Relaxed crystal structures

NaMnV2S6 (C2/m), relaxed in r2SCAN:
{"group": "C2/m", "cell": {"a": 5.769, "b": 9.945, "c": 7.231, "beta": 101.61}, "sites": [["Mn", "2a", 0, 0, 0], ["V", "4g", 0, 0.3158, 0], ["Na", "2d", 0, 0.5, 0.5], ["S", "4i", 0.7172, 0, 0.1836], ["S", "8j", 0.2174, 0.1607, 0.2018]]}
